Relaxed structures: I-42d AgGaTe2(101) on P63mc GaN(11-20)

2 cells of AgGaTe2(101) on 3 of GaN(11-20), with [1-1-1] along [1-101]; the film is strained by +3.8% and −4.1% in the plane and +0.8% along its normal. The learned potential PET-MAD placed the film on the substrate, for up to three pairs of terminations. DFT then relaxed up to 6 Å on each side of the interface, with the rest of the substrate held and the rest of the film rigid, and the same atoms of each slab alone.

The interface (16 Ag, 88 Ga, 72 N and 32 Te atoms), relaxed in r2SCAN+rVV10:
208
Lattice="5.1828 5.512 0 -10.3655 5.512 0 0 0 53.76" pbc="T T F"
N -4.525 4.575 6.728
N 0.658 4.575 6.728
N -7.115 6.446 6.727
N -1.933 6.446 6.727
N 3.25 6.446 6.727
N -4.525 10.087 6.728
Ga -0.126 0.725 6.956
Ga -7.901 4.783 6.954
Ga -2.718 4.783 6.954
Ga 2.465 4.783 6.954
Ga -5.309 6.237 6.956
Ga -0.126 6.237 6.956
N 0.642 1.835 8.315
Ga -2.591 1.857 8.276
Ga -5.184 3.653 8.275
N -1.95 3.675 8.314
Ga -0.001 3.653 8.275
N 3.233 3.675 8.314
N -4.54 7.347 8.315
N 0.642 7.347 8.315
Ga -7.774 7.369 8.276
Ga -2.591 7.369 8.276
Ga -5.184 9.165 8.275
N -1.95 9.187 8.314
Ga -0.005 0.911 9.932
Ga -7.779 4.6 9.931
N -4.551 4.583 9.904
Ga -2.597 4.6 9.931
N 0.632 4.583 9.904
Ga 2.586 4.6 9.931
N -7.143 6.439 9.904
Ga -5.188 6.424 9.932
N -1.96 6.439 9.904
Ga -0.005 6.424 9.932
N 3.223 6.439 9.904
N -4.551 10.095 9.904
Ga -2.592 1.837 11.499
N 0.639 1.837 11.499
Ga -5.183 3.675 11.499
N -1.953 3.675 11.499
Ga 0 3.675 11.499
N 3.23 3.675 11.499
Ga -7.774 7.349 11.499
N -4.544 7.349 11.499
Ga -2.592 7.349 11.499
N 0.639 7.349 11.499
Ga -5.183 9.187 11.499
N -1.953 9.187 11.499
Ga 0 0.919 13.09
Ga -7.774 4.593 13.09
N -4.544 4.593 13.09
Ga -2.592 4.593 13.09
N 0.639 4.593 13.09
Ga 2.591 4.593 13.09
N -7.135 6.431 13.09
Ga -5.183 6.431 13.09
N -1.953 6.431 13.09
Ga 0 6.431 13.09
N 3.23 6.431 13.09
N -4.544 10.105 13.09
Ga -2.592 1.837 14.681
N 0.639 1.837 14.681
Ga -5.183 3.675 14.681
N -1.953 3.675 14.681
Ga 0 3.675 14.681
N 3.23 3.675 14.681
Ga -7.774 7.349 14.681
N -4.544 7.349 14.681
Ga -2.592 7.349 14.681
N 0.639 7.349 14.681
Ga -5.183 9.187 14.681
N -1.953 9.187 14.681
Ga 0 0.919 16.272
Ga -7.774 4.593 16.272
N -4.544 4.593 16.272
Ga -2.592 4.593 16.272
N 0.639 4.593 16.272
Ga 2.591 4.593 16.272
N -7.135 6.431 16.272
Ga -5.183 6.431 16.272
N -1.953 6.431 16.272
Ga 0 6.431 16.272
N 3.23 6.431 16.272
N -4.544 10.105 16.272
Ga -2.592 1.837 17.863
N 0.639 1.837 17.863
Ga -5.183 3.675 17.863
N -1.953 3.675 17.863
Ga 0 3.675 17.863
N 3.23 3.675 17.863
Ga -7.774 7.349 17.863
N -4.544 7.349 17.863
Ga -2.592 7.349 17.863
N 0.639 7.349 17.863
Ga -5.183 9.187 17.863
N -1.953 9.187 17.863
N -4.543 4.605 19.441
Ga -2.59 4.599 19.445
N 0.642 4.596 19.435
Ga -5.189 6.438 19.443
N -1.951 6.434 19.447
Ga 0.002 6.429 19.445
Ga -0.001 0.915 19.45
Ga -7.779 4.596 19.464
Ga 2.592 4.592 19.459
N -7.139 6.432 19.459
N 3.229 6.429 19.466
N -4.544 10.104 19.452
N 0.633 1.83 21.027
Ga -5.186 3.681 21.003
N -1.949 3.674 21.035
Ga 0.007 3.665 21.013
Ga -7.788 7.35 21.04
N -4.553 7.351 21.009
Ga -2.606 7.366 21.021
N 0.64 7.367 21.01
Ga -5.181 9.185 21.042
Ga -2.597 1.843 21.054
N 3.229 3.682 21.071
N -1.958 9.206 21.088
N -4.52 4.635 22.607
Ga -2.565 4.636 22.591
N 0.639 4.615 22.557
Ga 2.574 4.639 22.649
N -1.926 6.448 22.583
Ga 0.024 6.431 22.621
N -4.569 10.12 22.636
Ga -0.005 0.929 22.666
Ga -7.819 4.594 22.701
N -7.127 6.408 22.658
Ga -5.175 6.468 22.651
N 3.23 6.478 22.698
Ga -5.23 3.503 23.935
Ga -2.671 7.309 24.149
Ga -7.888 7.448 24.065
N -4.51 7.433 24.101
N 0.688 7.374 24.149
N 0.641 1.839 24.173
Ga -2.629 1.976 24.233
Ga 0.08 3.649 24.18
N -1.889 3.797 24.232
Ga -5.274 9.139 24.167
N 3.16 3.704 24.29
N -1.892 9.13 24.309
Ga 1.778 4.396 25.696
Te -1.875 5.273 25.846
Ga -7.284 4.168 26.172
Te -4.615 9.903 26.529
Te -6.217 6.443 26.838
Te 2.521 6.683 26.83
Ga -3.773 5.918 27.582
Ga -0.28 0.916 27.878
Te -1.87 7.836 28.068
Te 0.915 3.154 28.168
Ag 0.741 7.459 28.884
Ag -7.078 7.799 29.189
Te -3.345 4.397 29.693
Te -5.662 10.112 29.836
Ag -3.015 9.219 30.285
Ag -0.677 3.848 30.388
Te -6.93 6.045 31.265
Te 0.844 6.045 31.265
Ga -4.396 5.507 31.852
Ga 3.378 5.507 31.852
Te -0.404 2.108 32.566
Te -2.995 7.62 32.566
Ga -8.246 7.153 33.261
Ga -0.472 7.153 33.261
Te -4.372 3.848 33.89
Te 3.403 3.848 33.89
Ag -1.766 3.304 34.649
Ag -4.358 8.816 34.649
Te -8.214 5.611 35.391
Te -0.44 5.611 35.391
Ag -5.592 5.03 36.062
Ag 2.182 5.03 36.062
Te -1.55 1.719 36.906
Te -4.142 7.231 36.906
Ga 0.984 1.181 37.493
Ga -1.608 6.693 37.493
Te -5.389 3.295 38.207
Te 2.385 3.295 38.207
Ga -2.866 2.827 38.902
Ga -5.457 8.339 38.902
Te -9.357 5.034 39.531
Te -1.583 5.034 39.531
Ag -6.752 4.49 40.29
Ag 1.022 4.49 40.29
Te -5.426 6.797 41.032
Te 2.349 6.797 41.032
Ag -0.212 0.705 41.703
Ag -2.804 6.217 41.703
Te 1.213 2.906 42.572
Te -1.379 8.418 42.572
Ga -4.038 2.335 43.135
Ga -6.63 7.847 43.135
Te -2.604 4.453 43.814
Te -5.195 9.965 43.814
Ga -0.089 3.941 44.651
Ga -2.68 9.453 44.651
Te -6.445 6.154 45.148
Te 1.329 6.154 45.148
Ag -0.992 0.715 45.608
Ag -3.583 6.227 45.608
Ag -8.578 7.217 46.278
Ag -0.804 7.217 46.278
Te -0.402 2.934 47.034
Te -2.993 8.446 47.034

The strained slab of I-42d AgGaTe2(101) alone (16 Ag, 16 Ga and 32 Te atoms), relaxed in r2SCAN+rVV10:
64
Lattice="5.1828 5.512 0 -10.3655 5.512 0 0 0 34.56" pbc="T T F"
Te -1.87 4.872 6.633
Te -4.458 10.389 6.631
Te -5.696 6.582 7.528
Te 2.076 6.577 7.53
Ga -7.425 4.7 7.871
Ga 0.347 4.695 7.87
Ga -0.713 0.473 8.498
Ga -3.304 5.989 8.497
Te 0.703 2.605 9.301
Te -1.886 8.12 9.3
Ag -6.976 7.513 9.785
Ag 0.801 7.516 9.787
Te -3.288 4.437 10.635
Te -5.88 9.946 10.636
Ag -0.69 3.867 11.329
Ag -3.281 9.378 11.329
Te -6.962 6.052 12.168
Te 0.812 6.052 12.168
Ga -4.428 5.514 12.755
Ga 3.346 5.514 12.755
Te -0.435 2.115 13.469
Te -3.026 7.627 13.469
Ga -8.277 7.159 14.164
Ga -0.503 7.159 14.164
Te -4.403 3.854 14.793
Te 3.371 3.854 14.793
Ag -1.797 3.31 15.552
Ag -4.389 8.822 15.552
Te -8.245 5.617 16.294
Te -0.471 5.617 16.294
Ag -5.623 5.037 16.965
Ag 2.151 5.037 16.965
Te -1.582 1.726 17.809
Te -4.173 7.238 17.809
Ga 0.952 1.188 18.396
Ga -1.639 6.7 18.396
Te -5.42 3.301 19.11
Te 2.354 3.301 19.11
Ga -2.897 2.833 19.805
Ga -5.489 8.345 19.805
Te -9.388 5.04 20.434
Te -1.614 5.04 20.434
Ag -6.783 4.497 21.193
Ag 0.991 4.497 21.193
Te -5.457 6.803 21.935
Te 2.317 6.803 21.935
Ag -0.244 0.711 22.606
Ag -2.835 6.223 22.606
Te 1.182 2.913 23.475
Te -1.41 8.425 23.475
Ga -4.069 2.342 24.038
Ga -6.661 7.854 24.038
Te -2.635 4.46 24.717
Te -5.227 9.972 24.717
Ga -0.12 3.947 25.554
Ga -2.711 9.46 25.554
Te -6.476 6.16 26.051
Te 1.298 6.16 26.051
Ag -1.023 0.722 26.512
Ag -3.615 6.234 26.512
Ag -8.609 7.224 27.181
Ag -0.835 7.224 27.181
Te -0.433 2.941 27.937
Te -3.025 8.453 27.937

The interface (16 Ag, 88 Ga, 72 N and 32 Te atoms), relaxed in r2SCAN+rVV10:
208
Lattice="5.1828 5.512 0 -10.3655 5.512 0 0 0 53.76" pbc="T T F"
N -4.525 4.575 6.657
N 0.658 4.575 6.657
N -7.115 6.446 6.657
N -1.933 6.446 6.657
N 3.25 6.446 6.657
N -4.525 10.087 6.657
Ga -0.126 0.725 6.885
Ga -7.901 4.783 6.883
Ga -2.718 4.783 6.883
Ga 2.465 4.783 6.883
Ga -5.309 6.237 6.885
Ga -0.126 6.237 6.885
N 0.642 1.835 8.244
Ga -2.591 1.857 8.205
Ga -5.184 3.653 8.204
N -1.95 3.675 8.243
Ga -0.001 3.653 8.204
N 3.233 3.675 8.243
N -4.54 7.347 8.244
N 0.642 7.347 8.244
Ga -7.774 7.369 8.205
Ga -2.591 7.369 8.205
Ga -5.184 9.165 8.204
N -1.95 9.187 8.243
N -4.551 4.583 9.833
N 0.632 4.583 9.833
N -7.143 6.439 9.833
N -1.96 6.439 9.833
N 3.223 6.439 9.833
N -4.551 10.095 9.833
Ga -0.005 0.911 9.861
Ga -7.779 4.6 9.861
Ga -2.597 4.6 9.861
Ga 2.586 4.6 9.861
Ga -5.188 6.424 9.861
Ga -0.005 6.424 9.861
Ga -2.592 1.837 11.428
N 0.639 1.837 11.428
Ga -5.183 3.675 11.428
N -1.953 3.675 11.428
Ga 0 3.675 11.428
N 3.23 3.675 11.428
Ga -7.774 7.349 11.428
N -4.544 7.349 11.428
Ga -2.592 7.349 11.428
N 0.639 7.349 11.428
Ga -5.183 9.187 11.428
N -1.953 9.187 11.428
Ga 0 0.919 13.019
Ga -7.774 4.593 13.019
N -4.544 4.593 13.019
Ga -2.592 4.593 13.019
N 0.639 4.593 13.019
Ga 2.591 4.593 13.019
N -7.135 6.431 13.019
Ga -5.183 6.431 13.019
N -1.953 6.431 13.019
Ga 0 6.431 13.019
N 3.23 6.431 13.019
N -4.544 10.105 13.019
Ga -2.592 1.837 14.61
N 0.639 1.837 14.61
Ga -5.183 3.675 14.61
N -1.953 3.675 14.61
Ga 0 3.675 14.61
N 3.23 3.675 14.61
Ga -7.774 7.349 14.61
N -4.544 7.349 14.61
Ga -2.592 7.349 14.61
N 0.639 7.349 14.61
Ga -5.183 9.187 14.61
N -1.953 9.187 14.61
Ga 0 0.919 16.201
Ga -7.774 4.593 16.201
N -4.544 4.593 16.201
Ga -2.592 4.593 16.201
N 0.639 4.593 16.201
Ga 2.591 4.593 16.201
N -7.135 6.431 16.201
Ga -5.183 6.431 16.201
N -1.953 6.431 16.201
Ga 0 6.431 16.201
N 3.23 6.431 16.201
N -4.544 10.105 16.201
Ga -2.592 1.837 17.792
N 0.639 1.837 17.792
Ga -5.183 3.675 17.792
N -1.953 3.675 17.792
Ga 0 3.675 17.792
N 3.23 3.675 17.792
Ga -7.774 7.349 17.792
N -4.544 7.349 17.792
Ga -2.592 7.349 17.792
N 0.639 7.349 17.792
Ga -5.183 9.187 17.792
N -1.953 9.187 17.792
Ga -0.007 0.917 19.37
Ga -7.773 4.583 19.383
N -4.545 4.588 19.384
Ga -2.597 4.589 19.39
N 0.64 4.607 19.372
Ga 2.592 4.598 19.379
N -7.131 6.417 19.37
Ga -5.177 6.423 19.381
N -1.952 6.422 19.384
Ga -0.001 6.444 19.391
N 3.226 6.435 19.378
N -4.543 10.109 19.376
N 0.642 1.862 20.938
Ga -0.02 3.692 20.936
Ga -7.772 7.348 20.935
Ga -2.614 1.845 20.968
Ga -5.172 3.685 20.991
N -1.966 3.688 20.995
N 3.232 3.663 20.955
N -4.539 7.339 20.956
Ga -2.588 7.332 20.969
N 0.622 7.351 20.985
Ga -5.18 9.169 20.956
N -1.947 9.168 20.966
Ga -0.015 0.897 22.49
N 0.64 4.622 22.54
N -7.119 6.373 22.515
N 3.236 6.393 22.507
N -4.542 10.13 22.523
Ga -7.779 4.567 22.553
N -4.531 4.634 22.581
Ga -2.586 4.596 22.644
Ga 2.577 4.58 22.557
N -1.945 6.437 22.621
Ga -5.173 6.471 22.609
Ga 0.017 6.468 22.651
Ga -0.042 3.517 23.914
Ga -7.85 7.344 23.965
Ga -2.758 7.523 23.98
Ga -2.558 1.811 24.117
N 0.652 1.784 24.097
Ga -5.175 3.636 24.13
N -1.859 3.603 24.139
N 3.137 3.565 24.089
N 0.744 7.395 24.137
N -4.586 7.529 24.087
Ga -5.33 9.249 24.086
N -1.914 9.19 24.153
Te -0.681 0.527 25.773
Ag -7.751 4.927 25.777
Te -4.13 5.178 26.162
Ag 2.772 3.95 26.308
Ag -1.646 3.919 26.487
Ag -4.344 2.542 26.609
Te -7.75 6.887 27.555
Te -0.182 5.99 27.863
Ga 2.521 5.587 28.201
Ga -5.295 6.087 28.321
Te -3.886 8.269 28.759
Te -1.506 2.409 28.893
Ga -1.505 7.535 29.615
Ga 0.99 2.043 29.663
Te -5.368 4.265 30.222
Te 2.417 4.128 30.376
Ag -2.769 3.666 31.007
Ag -5.36 9.178 31.007
Te -9.216 5.973 31.75
Te -1.442 5.973 31.75
Ag -6.595 5.393 32.42
Ag 1.179 5.393 32.42
Te -2.553 2.082 33.265
Te -5.144 7.594 33.265
Ga -0.019 1.544 33.851
Ga -2.61 7.056 33.851
Te -6.391 3.657 34.565
Te 1.383 3.657 34.565
Ga -3.868 3.189 35.26
Ga -6.46 8.701 35.26
Te -2.586 5.396 35.889
Te -5.177 10.908 35.889
Ag -7.754 4.853 36.648
Ag 0.02 4.853 36.648
Te -6.428 7.159 37.391
Te 1.346 7.159 37.391
Ag -1.215 1.067 38.061
Ag -3.806 6.579 38.061
Te 0.236 3.268 38.906
Te -2.356 8.78 38.906
Ga -5.005 2.73 39.492
Ga -7.596 8.242 39.492
Te -3.603 4.843 40.206
Te 4.171 4.843 40.206
Ga -1.08 4.376 40.901
Ga -3.671 9.888 40.901
Te -7.571 6.583 41.53
Te 0.203 6.583 41.53
Ag -4.963 6.081 42.279
Ag 2.811 6.081 42.279
Te -1.051 2.866 43.051
Te -3.642 8.378 43.051
Ag 1.487 2.039 43.789
Ag -1.105 7.551 43.789
Te -4.771 4.311 44.404
Te 3.003 4.311 44.404
Ga -2.205 3.942 45.189
Ga -4.796 9.454 45.189
Ga -6.157 5.921 45.865
Ga 1.617 5.921 45.865
Te -8.733 6.07 46.139
Te -0.959 6.07 46.139
Te -2.198 2.17 47.095
Te -4.789 7.682 47.095

The strained slab of I-42d AgGaTe2(101) alone (16 Ag, 16 Ga and 32 Te atoms), relaxed in r2SCAN+rVV10:
64
Lattice="5.1828 5.512 0 -10.3655 5.512 0 0 0 34.56" pbc="T T F"
Te -4.312 5.395 6.632
Te 3.463 5.395 6.631
Ag -4.822 2.928 7.299
Ag -7.414 8.44 7.297
Ag -2.269 4.269 8.016
Ag -4.859 9.781 8.014
Te -7.959 6.201 8.535
Te -0.185 6.201 8.535
Ga -5.33 5.792 8.99
Ga 2.445 5.792 8.989
Te -1.41 2.428 9.826
Te -4.002 7.941 9.826
Ga 1.144 1.981 10.477
Ga -1.448 7.492 10.476
Te -5.363 4.197 11.089
Te 2.411 4.197 11.089
Ag -2.784 3.643 11.869
Ag -5.376 9.155 11.869
Te -9.232 5.95 12.611
Te -1.458 5.95 12.611
Ag -6.61 5.37 13.282
Ag 1.164 5.37 13.282
Te -2.568 2.059 14.126
Te -5.16 7.571 14.126
Ga -0.035 1.521 14.713
Ga -2.626 7.033 14.713
Te -6.407 3.634 15.426
Te 1.367 3.634 15.426
Ga -3.884 3.166 16.121
Ga -6.475 8.678 16.121
Te -2.601 5.373 16.75
Te -5.192 10.885 16.75
Ag -7.77 4.829 17.51
Ag 0.004 4.829 17.51
Te -6.444 7.136 18.252
Te 1.331 7.136 18.252
Ag -1.23 1.044 18.923
Ag -3.822 6.556 18.923
Te 0.22 3.245 19.767
Te -2.371 8.757 19.767
Ga -5.02 2.707 20.354
Ga -7.612 8.219 20.354
Te -3.619 4.82 21.067
Te 4.155 4.82 21.067
Ga -1.096 4.353 21.762
Ga -3.687 9.864 21.762
Te -7.587 6.559 22.391
Te 0.187 6.559 22.391
Ag -4.979 6.058 23.141
Ag 2.795 6.058 23.141
Te -1.067 2.843 23.912
Te -3.658 8.355 23.912
Ag 1.471 2.016 24.65
Ag -1.12 7.528 24.65
Te -4.787 4.287 25.265
Te 2.987 4.287 25.265
Ga -2.221 3.919 26.05
Ga -4.812 9.431 26.05
Ga -6.173 5.898 26.726
Ga 1.601 5.898 26.726
Te -8.748 6.047 27
Te -0.974 6.047 27
Te -2.213 2.147 27.957
Te -4.805 7.659 27.957
